Relaxed point defects in Ga2C3N6 (R-3c)

Each is one defect in a periodic cell, named by the atoms that it adds and removes. Nearby atoms may have rearranged, and its site needn't be the most stable one. Unless it was free, the lattice is the bulk crystal's, which may come from another functional.

One interstitial Ga atom (C18Ga13N36, charge +1), loosely relaxed in r2SCAN:
67
Lattice="-8.3834 -4.8401 0 -8.3834 4.8401 0 -2.7945 -1.6134 -9.2627" pbc="T T T"
Ga -11.187 -3.224 -9.252
Ga -8.383 1.602 -9.197
N -10.11 -4.565 -8.175
N -12.907 -3.486 -8.218
N -7.327 -3.449 -8.191
N -10.56 -1.616 -8.184
N -4.934 -1.589 -8.211
N -12.89 0.223 -8.165
N -7.276 0.262 -8.154
N -16.159 -1.625 -8.109
N -10.104 1.333 -8.134
C -10.133 -4.814 -6.983
C -13.114 -3.331 -7.025
C -7.444 -3.316 -6.991
C -4.741 -1.558 -7.015
C -10.322 -1.514 -6.994
C -12.952 0.042 -6.971
C -7.319 0.011 -6.96
C -15.913 -1.522 -6.919
C -10.303 1.499 -6.942
N -10.097 -5.066 -5.782
N -13.351 -3.23 -5.826
N -4.604 -1.549 -5.774
N -10.111 -1.356 -5.796
N -7.296 -0.239 -5.756
N -7.513 -3.219 -5.748
N -15.697 -1.347 -5.72
N -13.01 -0.068 -5.725
N -10.534 1.609 -5.74
Ga -13.963 -1.654 -4.73
Ga -8.419 -1.596 -4.748
Ga -2.758 -1.588 -4.746
Ga -13.967 1.614 -4.671
Ga -16.797 -0.024 -4.591
Ga -11.135 -0.018 -4.595
Ga -5.59 0.043 -4.611
N -9.022 -3.219 -3.603
N -6.544 -1.545 -3.616
N -12.259 -1.375 -3.587
N -3.855 -0.261 -3.621
N -14.948 -0.061 -3.572
N -12.044 1.608 -3.592
N -9.458 3.453 -3.557
N -9.445 -0.258 -3.549
N -6.204 1.619 -3.519
C -9.259 -3.113 -2.401
C -6.606 -1.659 -2.371
C -12.239 -1.629 -2.383
C -3.644 -0.093 -2.42
C -9.429 3.199 -2.357
C -14.817 -0.057 -2.33
C -9.237 -0.103 -2.35
C -12.118 1.698 -2.348
C -6.446 1.717 -2.321
N -9.461 -2.95 -1.209
N -12.287 -1.885 -1.191
N -6.674 -1.845 -1.177
N -8.999 -0.004 -1.159
N -3.405 0.006 -1.228
N -9.459 2.945 -1.166
N -14.629 -0.031 -1.133
N -12.238 1.824 -1.148
N -6.656 1.869 -1.129
Ga -11.176 -3.223 -0.146
Ga -8.377 1.606 -0.088
Ga -5.601 -3.233 -0.038
Ga -11.172 3.227 -0.037

One interstitial Ga atom (C18Ga13N36, charge +2, atomic moments summing to 0.7 μB), loosely relaxed in r2SCAN:
67
Lattice="-8.3834 -4.8401 0 -8.3834 4.8401 0 -2.7945 -1.6134 -9.2627" pbc="T T T"
Ga -11.196 -3.224 -9.258
Ga -8.376 1.595 -9.188
N -10.098 -4.559 -8.188
N -12.906 -3.507 -8.218
N -7.312 -3.459 -8.184
N -10.561 -1.614 -8.19
N -4.945 -1.605 -8.206
N -12.901 0.232 -8.154
N -16.165 -1.622 -8.103
N -7.27 0.262 -8.145
N -10.098 1.335 -8.112
C -10.126 -4.819 -6.996
C -13.114 -3.344 -7.027
C -7.389 -3.306 -6.985
C -4.753 -1.619 -7.012
C -10.321 -1.513 -7.001
C -7.308 0.012 -6.952
C -12.996 0.078 -6.961
C -15.921 -1.517 -6.911
C -10.301 1.489 -6.919
N -10.086 -5.08 -5.799
N -13.352 -3.24 -5.828
N -4.61 -1.636 -5.769
N -10.112 -1.354 -5.803
N -7.44 -3.19 -5.742
N -15.706 -1.343 -5.71
N -7.28 -0.24 -5.746
N -13.07 -0.028 -5.713
N -10.542 1.589 -5.715
Ga -8.423 -1.582 -4.76
Ga -2.756 -1.588 -4.765
Ga -13.961 -1.666 -4.742
Ga -13.968 1.611 -4.666
Ga -16.804 -0.027 -4.578
Ga -11.132 -0.032 -4.586
Ga -5.592 0.054 -4.597
N -9.014 -3.202 -3.626
N -6.485 -1.585 -3.627
N -12.275 -1.375 -3.597
N -3.85 -0.271 -3.629
N -14.949 0.018 -3.574
N -12.116 1.572 -3.598
N -9.445 -0.262 -3.543
N -6.205 1.626 -3.516
N -9.474 3.465 -3.543
C -9.257 -3.104 -2.423
C -6.563 -1.692 -2.38
C -12.248 -1.628 -2.39
C -3.638 -0.098 -2.428
C -12.172 1.687 -2.355
C -9.238 -0.102 -2.344
C -14.809 0.001 -2.331
C -6.444 1.73 -2.317
C -9.437 3.204 -2.346
N -9.461 -2.951 -1.23
N -12.288 -1.879 -1.197
N -6.661 -1.847 -1.187
N -8.999 -0.001 -1.154
N -3.397 0.005 -1.235
N -12.254 1.839 -1.156
N -9.468 2.942 -1.154
N -14.619 -0.015 -1.137
N -6.654 1.892 -1.126
Ga -11.179 -3.213 -0.156
Ga -2.791 -1.608 -0.058
Ga -8.364 1.609 -0.088
Ga -13.984 1.601 -0.021

One interstitial C atom (C19Ga12N36, charge +4), loosely relaxed in r2SCAN:
67
Lattice="-8.3834 -4.8401 0 -8.3834 4.8401 0 -2.7945 -1.6134 -9.2627" pbc="T T T"
Ga -8.088 1.481 -9.153
Ga -13.802 1.645 -9.184
C -18.569 -1.483 -8.945
N -10.208 2.148 -8.381
N -10.38 -5.144 -8.304
N -16.074 -1.564 -8.257
N -10.499 -1.652 -8.209
N -12.645 0.317 -8.23
N -12.798 -3.541 -8.102
N -7.135 -3.531 -8.085
N -4.835 -1.631 -8.058
N -7.195 0.239 -8.046
C -12.807 -0.03 -7.055
C -10.442 1.931 -7.123
C -10.32 -5.062 -7.02
C -15.857 -1.463 -7.035
C -10.31 -1.529 -7.009
C -13.068 -3.397 -6.914
C -7.429 -3.369 -6.906
C -7.294 -0.026 -6.851
C -4.684 -1.543 -6.849
N -10.581 1.605 -6.003
N -10.213 -4.881 -5.861
N -12.906 -0.316 -5.878
N -15.685 -1.301 -5.833
N -10.138 -1.349 -5.809
N -13.404 -3.326 -5.738
N -7.75 -3.261 -5.733
N -7.31 -0.301 -5.667
N -4.537 -1.383 -5.643
Ga -13.985 -1.714 -4.781
Ga -8.456 -1.642 -4.711
Ga -8.415 -4.801 -4.6
Ga -11.251 -0.133 -4.616
Ga -2.968 -1.58 -4.507
Ga -5.671 -0.034 -4.454
N -9.549 3.496 -3.702
N -9.112 -3.233 -3.558
N -12.408 -1.371 -3.56
N -9.532 -0.28 -3.583
N -11.787 1.535 -3.607
N -6.732 -1.391 -3.371
N -3.971 -0.271 -3.369
N -6.28 1.631 -3.384
N -15.23 -0.328 -3.266
C -9.447 3.202 -2.502
C -9.318 -3.123 -2.36
C -12.3 -1.639 -2.369
C -9.28 -0.138 -2.407
C -11.979 1.641 -2.402
C -6.626 -1.625 -2.185
C -3.693 -0.121 -2.188
C -6.438 1.792 -2.193
C -15.288 -0.115 -2.098
N -9.398 2.944 -1.316
N -9.469 -2.957 -1.156
N -12.226 -1.891 -1.175
N -8.975 -0.058 -1.222
N -12.105 1.826 -1.201
N -6.602 -1.84 -0.96
N -3.369 -0.033 -1.011
N -6.618 2.023 -0.977
N -15.196 0.289 -0.902
Ga -8.399 1.482 -0.25
Ga -5.279 -3.027 -0.125
Ga -11.075 -3.268 -0.012
Ga -8.429 -1.576 -0.042

One interstitial C atom (C19Ga12N36, charge +3, atomic moments summing to 0.6 μB), loosely relaxed in r2SCAN:
67
Lattice="-8.3834 -4.8401 0 -8.3834 4.8401 0 -2.7945 -1.6134 -9.2627" pbc="T T T"
Ga -13.829 1.654 -9.197
Ga -8.196 1.519 -9.115
C -18.684 -1.518 -9.018
N -10.377 -5.141 -8.303
N -10.086 2.102 -8.35
N -10.522 -1.679 -8.183
N -16.035 -1.533 -8.241
N -12.681 0.318 -8.203
N -12.845 -3.533 -8.102
N -7.17 -3.517 -8.125
N -4.876 -1.611 -8.093
N -7.251 0.255 -8.036
C -10.353 1.871 -7.114
C -10.25 -5.099 -7.04
C -10.32 -1.55 -6.985
C -15.828 -1.434 -7.025
C -12.82 -0.014 -7.022
C -13.096 -3.38 -6.91
C -7.45 -3.352 -6.942
C -4.695 -1.525 -6.886
C -7.32 -0.012 -6.842
N -10.539 1.563 -5.987
N -10.159 -5.007 -5.854
N -7.757 -3.245 -5.765
N -10.137 -1.362 -5.788
N -15.665 -1.295 -5.818
N -12.901 -0.299 -5.842
N -13.408 -3.295 -5.729
N -4.532 -1.37 -5.684
N -7.309 -0.292 -5.657
Ga -13.988 -1.683 -4.722
Ga -8.444 -1.646 -4.701
Ga -8.403 -4.816 -4.625
Ga -2.907 -1.539 -4.585
Ga -11.228 -0.079 -4.625
Ga -5.658 -0.026 -4.465
N -9.511 3.494 -3.659
N -9.082 -3.244 -3.557
N -9.525 -0.281 -3.563
N -11.768 1.587 -3.63
N -12.373 -1.338 -3.523
N -6.721 -1.389 -3.379
N -3.943 -0.254 -3.416
N -6.266 1.624 -3.382
N -15.163 -0.312 -3.308
C -9.436 3.207 -2.462
C -9.317 -3.132 -2.363
C -9.291 -0.153 -2.38
C -11.984 1.683 -2.428
C -12.31 -1.606 -2.331
C -6.637 -1.625 -2.188
C -3.689 -0.105 -2.229
C -6.46 1.757 -2.19
C -15.213 -0.087 -2.133
N -9.416 2.943 -1.274
N -9.5 -2.96 -1.165
N -9.007 -0.086 -1.189
N -12.132 1.849 -1.228
N -12.288 -1.874 -1.135
N -6.627 -1.853 -0.969
N -3.394 -0.015 -1.046
N -6.653 1.959 -0.977
N -15.082 0.233 -0.914
Ga -8.43 1.469 -0.225
Ga -13.697 1.743 -0.147
Ga -11.134 -3.243 -0.023
Ga -8.433 -1.63 -0.007

N in place of one Ga atom (C18Ga11N37, charge +2, atomic moments summing to 1.5 μB), loosely relaxed in r2SCAN:
66
Lattice="-8.3834 -4.8401 0 -8.3834 4.8401 0 -2.7945 -1.6134 -9.2627" pbc="T T T"
Ga -13.956 1.584 -9.236
N -12.932 -3.407 -8.188
N -10.537 -1.575 -8.194
N -16.203 -1.521 -8.229
N -12.87 0.293 -8.159
N -10.07 1.398 -8.224
N -7.295 -3.474 -8.132
N -7.265 0.343 -8.085
N -10.289 -4.563 -8.012
N -4.764 -1.649 -7.851
C -13.133 -3.346 -6.977
C -10.287 -1.565 -6.996
C -15.931 -1.475 -7.032
C -12.908 -0.043 -6.985
C -10.209 1.359 -6.989
C -10.404 -4.944 -6.909
C -7.555 -3.408 -6.947
C -7.26 -0.048 -6.932
C -4.331 -1.4 -6.787
N -7.875 -3.372 -5.76
N -13.365 -3.336 -5.781
N -10.082 -1.495 -5.794
N -15.706 -1.394 -5.84
N -7.179 -0.455 -5.771
N -12.863 -0.376 -5.813
N -10.39 1.266 -5.808
N -10.324 -5.277 -5.649
N -4.089 -1.216 -5.514
N -2.933 -0.936 -4.967
Ga -13.98 -1.656 -4.765
Ga -8.384 -1.719 -4.707
Ga -11.19 -0.118 -4.586
Ga -16.677 -0.077 -4.538
Ga -5.732 0.036 -4.44
N -12.247 -1.546 -3.588
N -9.456 -0.388 -3.552
N -14.908 -0.225 -3.626
N -6.449 1.687 -3.591
N -9.017 -3.329 -3.468
N -6.705 -1.426 -3.45
N -11.92 1.292 -3.481
N -9.15 3.429 -3.445
N -4.243 0.122 -3.157
C -12.26 -1.685 -2.382
C -9.248 -0.105 -2.384
C -14.741 -0.047 -2.43
C -6.589 1.798 -2.379
C -9.263 -3.155 -2.289
C -6.669 -1.652 -2.252
C -12.02 1.616 -2.34
C -9.304 3.293 -2.269
C -3.847 0.071 -2.033
N -12.322 -1.831 -1.164
N -14.57 0.071 -1.226
N -9.028 0.091 -1.195
N -6.697 1.935 -1.173
N -12.19 1.977 -1.156
N -9.482 -2.897 -1.108
N -9.466 3.084 -1.053
N -6.707 -1.884 -1.044
N -3.37 0.053 -0.874
Ga -13.83 1.639 -0.201
Ga -11.215 -3.047 -0.095
Ga -8.399 1.68 -0.095
Ga -13.983 -1.536 -0.012
Ga -8.454 -1.495 -0.032

N in place of one Ga atom (C18Ga11N37, charge -2), relaxed in r2SCAN:
66
Lattice="-8.3834 -4.8401 0 -8.3834 4.8401 0 -2.7945 -1.6134 -9.2627" pbc="T T T"
Ga -16.748 -3.212 -9.25
Ga -11.122 -3.175 -9.213
Ga -13.901 1.626 -9.24
N -10.022 -4.578 -8.19
N -16.094 -1.613 -8.2
N -10.504 -1.579 -8.151
N -10.04 1.391 -8.241
N -7.245 -3.465 -8.07
N -12.86 -3.42 -8.14
N -12.839 0.283 -8.115
N -7.256 0.313 -8.111
N -4.836 -1.539 -8.007
C -10.217 -4.941 -7.037
C -15.93 -1.508 -6.995
C -7.295 -0.043 -6.951
C -10.25 1.372 -7.006
C -7.532 -3.384 -6.896
C -13.111 -3.304 -6.949
C -10.292 -1.565 -6.944
C -4.393 -1.373 -6.886
C -12.914 -0.015 -6.939
N -10.307 -5.168 -5.807
N -13.42 -3.24 -5.768
N -15.758 -1.358 -5.797
N -7.246 -0.416 -5.784
N -12.916 -0.314 -5.753
N -10.539 1.337 -5.849
N -7.883 -3.344 -5.716
N -10.132 -1.494 -5.737
N -4.137 -1.048 -5.7
N -2.931 -0.823 -5.033
Ga -8.438 -1.7 -4.689
Ga -14.034 -1.615 -4.728
Ga -16.815 -0.082 -4.555
Ga -11.232 0.012 -4.565
Ga -5.676 0.018 -4.53
N -12.303 -1.504 -3.553
N -6.749 -1.449 -3.562
N -15.001 -0.203 -3.591
N -6.506 1.669 -3.638
N -9.084 -3.305 -3.465
N -9.512 -0.338 -3.506
N -9.203 3.401 -3.457
N -11.986 1.345 -3.399
N -4.404 0.026 -3.108
C -12.241 -1.705 -2.353
C -6.655 -1.663 -2.358
C -14.765 -0.071 -2.401
C -6.575 1.757 -2.42
C -9.253 -3.161 -2.267
C -9.253 -0.121 -2.33
C -9.305 3.239 -2.279
C -12.059 1.604 -2.238
C -3.915 0.009 -2.035
N -6.619 -1.859 -1.158
N -14.51 0.011 -1.21
N -8.955 0.025 -1.152
N -6.626 1.871 -1.205
N -9.399 -2.948 -1.069
N -12.228 -1.884 -1.138
N -9.432 2.995 -1.064
N -12.196 1.922 -1.038
N -3.358 0.012 -0.915
Ga -13.886 1.61 -0.108
Ga -8.33 1.694 -0.075
Ga -11.131 -3.216 -0.03

N in place of one Ga atom (C18Ga11N37, charge -4), loosely relaxed in r2SCAN:
66
Lattice="-8.3834 -4.8401 0 -8.3834 4.8401 0 -2.7945 -1.6134 -9.2627" pbc="T T T"
Ga -8.412 -4.807 -9.258
Ga -13.859 -4.826 -9.248
Ga -11.085 -3.287 -9.178
Ga -16.768 -3.202 -9.242
Ga -5.354 -2.931 -9.011
N -10.119 -4.678 -8.263
N -12.893 -3.213 -8.181
N -16.088 -1.62 -8.177
N -10.5 -1.578 -8.239
N -10.042 1.349 -8.197
N -4.655 -1.285 -8.088
N -7.31 0.324 -8.097
N -7.16 -3.292 -8.007
N -12.806 0.356 -8.018
C -10.763 -5.278 -7.211
C -3.724 -0.963 -7.13
C -13.121 -3.215 -6.983
C -15.929 -1.554 -6.974
C -10.262 -1.593 -7.029
C -10.264 1.332 -6.966
C -7.316 -0.053 -6.948
C -12.905 0.022 -6.855
C -7.452 -3.335 -6.838
N -10.311 -5.24 -5.896
N -13.431 -3.244 -5.794
N -10.096 -1.57 -5.828
N -15.782 -1.433 -5.768
N -4 -1.01 -5.77
N -7.229 -0.456 -5.789
N -10.552 1.286 -5.808
N -7.815 -3.396 -5.663
N -12.935 -0.313 -5.675
N -2.905 -0.729 -5.071
Ga -14.071 -1.664 -4.693
Ga -8.438 -1.746 -4.708
Ga -16.983 -0.146 -4.674
Ga -5.566 -0.121 -4.643
Ga -11.274 0.034 -4.471
N -9.195 -3.362 -3.556
N -6.753 -1.518 -3.586
N -9.52 -0.398 -3.56
N -15.063 -0.285 -3.557
N -6.469 1.581 -3.626
N -12.299 -1.551 -3.526
N -9.26 3.364 -3.434
N -11.97 1.317 -3.242
N -4.435 -0.093 -3.093
C -9.33 -3.12 -2.367
C -6.661 -1.674 -2.373
C -14.797 -0.121 -2.378
C -9.256 -0.108 -2.389
C -6.556 1.714 -2.416
C -12.249 -1.721 -2.317
C -9.332 3.224 -2.249
C -12.097 1.585 -2.075
C -3.913 -0.036 -2.035
N -9.467 -2.784 -1.205
N -6.606 -1.799 -1.166
N -14.521 0 -1.192
N -8.977 0.085 -1.225
N -6.628 1.877 -1.204
N -12.24 -1.877 -1.103
N -9.429 3.008 -1.026
N -3.347 0.051 -0.93
N -12.25 1.942 -0.898
Ga -8.336 1.67 -0.074

N in place of one Ga atom (C18Ga11N37, charge +1, atomic moments summing to 0.7 μB), loosely relaxed in r2SCAN:
66
Lattice="-8.3834 -4.8401 0 -8.3834 4.8401 0 -2.7945 -1.6134 -9.2627" pbc="T T T"
Ga -13.936 1.604 -9.259
N -10.095 1.386 -8.271
N -12.965 -3.421 -8.197
N -10.569 -1.594 -8.201
N -16.221 -1.508 -8.239
N -12.887 0.286 -8.16
N -7.29 -3.486 -8.129
N -7.279 0.371 -8.056
N -10.335 -4.565 -7.994
N -4.733 -1.677 -7.808
C -13.149 -3.353 -6.983
C -10.299 -1.582 -7.003
C -15.943 -1.461 -7.043
C -12.921 -0.042 -6.986
C -10.237 1.347 -7.03
C -10.414 -4.943 -6.889
C -7.55 -3.413 -6.947
C -7.258 -0.029 -6.908
C -4.308 -1.42 -6.743
N -15.711 -1.379 -5.853
N -10.433 1.281 -5.853
N -7.858 -3.375 -5.756
N -13.354 -3.333 -5.783
N -10.087 -1.515 -5.805
N -12.871 -0.373 -5.811
N -7.158 -0.448 -5.751
N -10.307 -5.282 -5.631
N -4.073 -1.221 -5.471
N -2.91 -0.945 -4.935
Ga -13.984 -1.652 -4.772
Ga -8.379 -1.719 -4.728
Ga -16.665 -0.061 -4.551
Ga -11.195 -0.073 -4.611
Ga -5.725 0.047 -4.39
N -14.907 -0.216 -3.652
N -12.249 -1.537 -3.589
N -9.455 -0.384 -3.577
N -6.46 1.703 -3.622
N -9.02 -3.329 -3.483
N -11.904 1.309 -3.484
N -6.719 -1.425 -3.427
N -9.114 3.463 -3.428
N -4.279 0.094 -3.095
C -14.737 -0.041 -2.456
C -12.272 -1.673 -2.382
C -9.245 -0.117 -2.403
C -6.578 1.796 -2.404
C -9.27 -3.153 -2.305
C -11.993 1.623 -2.343
C -9.267 3.299 -2.257
C -6.672 -1.662 -2.232
C -3.865 0.065 -1.982
N -14.565 0.074 -1.253
N -12.34 -1.81 -1.161
N -9.019 0.066 -1.213
N -6.67 1.907 -1.195
N -12.153 1.985 -1.156
N -9.494 -2.893 -1.127
N -6.699 -1.901 -1.025
N -9.426 3.065 -1.046
N -3.365 0.063 -0.825
Ga -13.775 1.628 -0.232
Ga -11.256 -3.04 -0.105
Ga -8.373 1.659 -0.093
Ga -14.014 -1.528 -0.014
Ga -8.465 -1.514 -0.027

N in place of one Ga atom (C18Ga11N37, charge -1, atomic moments summing to 0.7 μB), loosely relaxed in r2SCAN:
66
Lattice="-8.3834 -4.8401 0 -8.3834 4.8401 0 -2.7945 -1.6134 -9.2627" pbc="T T T"
Ga -16.758 -3.199 -9.25
Ga -11.171 -3.155 -9.247
N -12.885 -3.434 -8.163
N -16.129 -1.579 -8.208
N -10.521 -1.601 -8.186
N -10.039 1.371 -8.248
N -10.117 -4.599 -8.102
N -7.266 -3.487 -8.085
N -12.855 0.273 -8.139
N -7.237 0.325 -8.092
N -4.796 -1.594 -7.937
C -10.304 -4.934 -6.967
C -13.125 -3.304 -6.968
C -10.293 -1.586 -6.979
C -15.923 -1.49 -7.005
C -12.919 -0.02 -6.96
C -10.249 1.361 -7.015
C -7.545 -3.403 -6.908
C -7.271 -0.047 -6.936
C -4.399 -1.381 -6.832
N -10.54 1.345 -5.858
N -13.407 -3.241 -5.784
N -10.12 -1.514 -5.777
N -15.734 -1.352 -5.811
N -7.221 -0.431 -5.769
N -12.91 -0.314 -5.772
N -10.318 -5.214 -5.732
N -7.878 -3.356 -5.723
N -4.169 -1.078 -5.619
N -2.93 -0.96 -5.004
Ga -8.435 -1.697 -4.7
Ga -14.012 -1.617 -4.735
Ga -11.224 0.008 -4.587
Ga -16.767 -0.083 -4.527
Ga -5.685 0.033 -4.484
N -12.287 -1.501 -3.567
N -14.971 -0.203 -3.592
N -6.489 1.684 -3.641
N -9.061 -3.306 -3.466
N -6.748 -1.419 -3.495
N -9.503 -0.343 -3.545
N -9.184 3.397 -3.465
N -11.987 1.347 -3.434
N -4.328 0.067 -3.117
C -12.248 -1.687 -2.365
C -14.759 -0.053 -2.4
C -9.25 -0.115 -2.37
C -6.567 1.771 -2.421
C -9.251 -3.156 -2.274
C -6.662 -1.654 -2.299
C -12.051 1.616 -2.278
C -9.291 3.245 -2.285
C -3.875 0.036 -2.025
N -14.535 0.041 -1.203
N -8.962 0.039 -1.191
N -6.624 1.88 -1.209
N -9.421 -2.933 -1.08
N -12.257 -1.859 -1.148
N -6.647 -1.876 -1.095
N -12.187 1.939 -1.077
N -9.419 3.013 -1.068
N -3.348 0.028 -0.886
Ga -11.167 -3.154 -0.059
Ga -13.846 1.62 -0.137
Ga -8.333 1.687 -0.09
Ga -11.1 3.215 -0.011

N in place of one Ga atom (C18Ga11N37, charge -3, atomic moments summing to 0.7 μB), loosely relaxed in r2SCAN:
66
Lattice="-8.3834 -4.8401 0 -8.3834 4.8401 0 -2.7945 -1.6134 -9.2627" pbc="T T T"
Ga -8.396 -4.786 -9.246
Ga -16.764 -3.188 -9.235
Ga -11.131 -3.235 -9.228
Ga -5.484 -3.066 -9.106
N -10.162 -4.639 -8.236
N -12.919 -3.221 -8.2
N -16.112 -1.591 -8.166
N -10.517 -1.586 -8.235
N -10.03 1.347 -8.19
N -7.263 0.334 -8.101
N -7.233 -3.324 -8.021
N -4.667 -1.271 -8.037
N -12.834 0.38 -8.026
C -10.78 -5.203 -7.207
C -3.784 -0.933 -7.114
C -13.134 -3.217 -6.998
C -10.266 -1.604 -7.027
C -15.924 -1.542 -6.964
C -7.277 -0.061 -6.956
C -10.249 1.317 -6.959
C -12.92 0.042 -6.863
C -7.485 -3.354 -6.839
N -10.286 -5.305 -5.908
N -13.414 -3.256 -5.802
N -10.087 -1.578 -5.828
N -15.757 -1.439 -5.761
N -7.21 -0.471 -5.798
N -10.543 1.279 -5.802
N -7.81 -3.405 -5.657
N -3.999 -1.075 -5.741
N -12.93 -0.303 -5.686
N -2.884 -0.799 -5.088
Ga -14.04 -1.668 -4.697
Ga -8.429 -1.743 -4.713
Ga -16.93 -0.162 -4.635
Ga -5.588 -0.109 -4.613
Ga -11.262 0.016 -4.489
N -9.183 -3.375 -3.557
N -6.739 -1.518 -3.563
N -9.506 -0.403 -3.564
N -6.448 1.579 -3.63
N -12.287 -1.547 -3.54
N -15.053 -0.295 -3.543
N -9.258 3.352 -3.423
N -11.944 1.301 -3.239
N -4.383 -0.074 -3.115
C -9.33 -3.131 -2.371
C -6.654 -1.677 -2.352
C -14.803 -0.099 -2.365
C -9.246 -0.108 -2.396
C -6.549 1.722 -2.42
C -12.253 -1.709 -2.329
C -9.332 3.23 -2.236
C -12.06 1.597 -2.085
C -3.9 -0.023 -2.038
N -9.475 -2.794 -1.208
N -14.541 0.041 -1.176
N -8.973 0.09 -1.229
N -6.633 1.904 -1.213
N -12.256 -1.863 -1.115
N -6.612 -1.807 -1.142
N -9.433 3.033 -1.008
N -3.362 0.05 -0.913
N -12.224 1.967 -0.906
Ga -8.33 1.685 -0.068
Ga -11.074 -3.203 -0.015

N in place of one Ga atom (C18Ga11N37, charge +3, atomic moments summing to 2.2 μB), loosely relaxed in r2SCAN:
66
Lattice="-8.3834 -4.8401 0 -8.3834 4.8401 0 -2.7945 -1.6134 -9.2627" pbc="T T T"
Ga -13.935 1.584 -9.174
N -12.906 -3.442 -8.177
N -10.523 -1.609 -8.198
N -16.174 -1.528 -8.231
N -12.868 0.236 -8.169
N -10.081 1.389 -8.222
N -7.287 -3.471 -8.138
N -7.271 0.33 -8.114
N -10.233 -4.617 -8.028
N -4.755 -1.74 -7.822
C -13.129 -3.351 -6.971
C -7.553 -3.399 -6.952
C -10.29 -1.58 -6.997
C -15.925 -1.473 -7.029
C -12.908 -0.061 -6.983
C -7.269 -0.05 -6.955
C -10.211 1.366 -6.986
C -10.379 -4.984 -6.923
C -4.336 -1.434 -6.768
N -7.88 -3.359 -5.77
N -13.381 -3.318 -5.78
N -10.094 -1.488 -5.795
N -15.719 -1.377 -5.834
N -12.873 -0.351 -5.802
N -7.195 -0.444 -5.791
N -10.37 1.289 -5.799
N -10.326 -5.274 -5.648
N -4.107 -1.174 -5.504
N -2.952 -0.881 -4.963
Ga -13.992 -1.64 -4.767
Ga -8.39 -1.711 -4.718
Ga -16.688 -0.06 -4.554
Ga -11.182 -0.122 -4.61
Ga -5.745 0.044 -4.473
N -12.256 -1.512 -3.594
N -9.455 -0.373 -3.564
N -14.937 -0.224 -3.615
N -6.434 1.688 -3.582
N -9.03 -3.322 -3.486
N -6.703 -1.412 -3.467
N -11.913 1.297 -3.48
N -9.128 3.432 -3.426
N -4.257 0.158 -3.137
C -12.264 -1.66 -2.389
C -9.249 -0.111 -2.391
C -14.758 -0.04 -2.421
C -6.593 1.796 -2.371
C -9.274 -3.162 -2.305
C -6.663 -1.643 -2.269
C -12.007 1.62 -2.335
C -9.298 3.301 -2.251
C -3.857 0.078 -2.014
N -12.329 -1.814 -1.173
N -14.572 0.078 -1.219
N -9.033 0.069 -1.198
N -6.71 1.935 -1.167
N -12.171 1.971 -1.15
N -9.487 -2.922 -1.118
N -6.698 -1.881 -1.062
N -9.454 3.095 -1.033
N -3.372 0.049 -0.86
Ga -13.841 1.646 -0.179
Ga -11.218 -3.003 -0.106
Ga -8.399 1.634 -0.085
Ga -13.985 -1.525 -0.011
Ga -8.446 -1.519 -0.037

N in place of one C atom (C17Ga12N37, charge +1), relaxed in r2SCAN:
66
Lattice="-8.3834 -4.8401 0 -8.3834 4.8401 0 -2.7945 -1.6134 -9.2627" pbc="T T T"
Ga -11.187 -3.267 -9.179
Ga -11.104 -0.088 -9.247
Ga -8.368 1.598 -9.209
Ga -5.69 -3.222 -9.145
N -7.364 -3.5 -8.15
N -16.134 -1.617 -8.161
N -4.989 -1.624 -8.159
N -12.859 0.305 -8.194
N -10.104 -4.617 -8.089
N -12.903 -3.507 -8.143
N -10.55 -1.659 -8.096
N -7.286 0.255 -8.138
N -10.081 1.328 -8.142
C -7.551 -3.307 -6.958
C -15.886 -1.501 -6.97
C -4.762 -1.513 -6.966
C -12.91 0.026 -6.995
C -10.303 1.506 -6.952
C -10.123 -4.873 -6.898
C -13.112 -3.334 -6.95
C -10.316 -1.533 -6.901
C -7.336 0.011 -6.941
N -13.352 -3.224 -5.756
N -7.763 -3.181 -5.764
N -15.673 -1.319 -5.779
N -4.568 -1.338 -5.773
N -12.88 -0.246 -5.807
N -10.565 1.619 -5.764
N -10.067 -5.138 -5.695
N -10.111 -1.343 -5.714
N -7.315 -0.23 -5.74
Ga -2.9 -1.623 -4.775
Ga -13.965 -1.6 -4.718
Ga -8.391 -1.567 -4.664
Ga -8.317 -4.765 -4.634
Ga -11.174 0.014 -4.556
Ga -5.614 0.027 -4.559
N -9.003 -3.239 -3.507
N -12.287 -1.316 -3.529
N -6.687 -1.332 -3.485
N -15.056 -0.253 -3.533
N -9.474 -0.251 -3.471
N -3.865 -0.284 -3.524
N -6.208 1.632 -3.494
N -11.774 1.657 -3.512
N -9.392 3.439 -3.481
C -9.245 -3.144 -2.313
C -12.242 -1.611 -2.342
C -6.655 -1.615 -2.295
C -14.845 -0.099 -2.338
C -9.256 -0.092 -2.278
C -3.64 -0.136 -2.332
C -6.459 1.71 -2.302
C -12.026 1.751 -2.317
N -9.362 3.218 -2.327
N -12.274 -1.901 -1.156
N -9.388 2.997 -1.176
N -9.457 -2.98 -1.119
N -6.697 -1.902 -1.106
N -14.593 -0.015 -1.145
N -9.005 0 -1.085
N -3.379 -0.041 -1.14
N -12.245 1.894 -1.123
N -6.667 1.857 -1.104
Ga -11.182 -3.224 -0.083
Ga -13.994 1.581 -0.08
